Relaxed structures: GaAs/In0.6875Ga0.3125As0.0625P0.9375 on GaAs(001)

Each layer is strained to the substrate's lattice, and an alloy is one quasirandom cell.

A superlattice of the two layers (As26Ga30In18P22), relaxed in r2SCAN:
96
Lattice="7.9917 0 0 0 7.9917 0 0 0 34.5598" pbc="T T T"
Ga 4.002 3.998 0.741
Ga 4.001 7.984 0.694
Ga 7.987 4.044 0.796
Ga 7.988 7.935 0.769
As 2.017 7.98 2.138
As 5.976 7.978 2.148
As 2.012 4.005 2.163
As 5.981 4.007 2.173
Ga 2.003 1.992 3.545
Ga 5.991 1.992 3.551
Ga 2.014 5.997 3.565
Ga 5.98 5.998 3.573
As 0.002 1.994 4.951
As 3.996 1.994 4.96
As 0.003 5.996 4.956
As 3.995 5.994 4.984
Ga 0.002 0 6.361
Ga 3.996 0.004 6.373
Ga 0.002 3.994 6.361
Ga 3.996 3.989 6.373
As 1.997 0.001 7.769
As 5.997 0.001 7.767
As 1.998 3.994 7.774
As 5.996 3.993 7.773
Ga 2 1.993 9.175
Ga 5.993 1.993 9.175
Ga 2.001 5.997 9.174
Ga 5.993 5.997 9.174
As 0.001 1.993 10.571
As 3.997 1.986 10.586
As 0.001 5.998 10.573
As 3.997 6.005 10.588
Ga 0.002 0.002 11.982
Ga 3.997 0.001 12.022
Ga 0.002 3.994 11.964
Ga 3.996 3.995 11.973
As 1.976 0.005 13.416
As 6.019 0.005 13.413
As 1.994 3.994 13.365
As 6 3.993 13.362
Ga 1.981 2.025 14.806
Ga 6.015 2.024 14.803
Ga 1.975 5.971 14.792
Ga 6.021 5.971 14.785
As 4.002 5.978 16.124
As 3.999 2.018 16.159
As 0 2.098 16.241
As 7.99 5.899 16.227
In 4.004 7.976 17.739
In 7.988 7.989 17.749
In 4.002 4.017 17.798
Ga 7.989 4.006 17.77
P 1.884 4.03 19.192
P 6.111 4.02 19.21
P 2.005 7.967 19.239
P 5.99 7.98 19.26
In 1.997 2.005 20.69
In 6.002 2.007 20.739
In 1.955 5.999 20.795
In 6.036 6 20.8
P 3.976 2.012 22.22
As 0.029 1.9 22.344
P 3.993 5.983 22.271
P 0.002 6.105 22.399
In 3.969 0.023 23.772
In 0.02 4.02 23.805
In 3.966 3.975 23.774
Ga 0.018 7.979 23.833
P 6.087 0.094 25.19
P 5.984 3.9 25.255
P 1.998 4.001 25.345
P 1.896 7.985 25.279
Ga 1.961 1.995 26.614
Ga 6.032 1.993 26.606
Ga 1.956 5.994 26.627
In 6.021 6.002 26.623
P 3.998 1.968 27.857
P 3.888 6.018 27.946
P 0.001 2.079 27.986
P 0.094 5.905 28.075
Ga 0.023 3.971 29.436
In 3.977 3.974 29.395
In 0.021 0.02 29.469
In 3.972 0.018 29.45
P 6.082 4.001 30.812
P 1.913 3.976 30.858
P 5.984 7.981 30.944
P 2.006 0.007 30.994
In 5.976 2.031 32.395
In 1.983 5.952 32.442
In 6.011 5.955 32.429
In 2.019 2.031 32.451
P 4.012 2.021 33.984
As 7.977 2.006 34.024
P 4.001 5.965 33.966
P 7.988 5.978 34.001
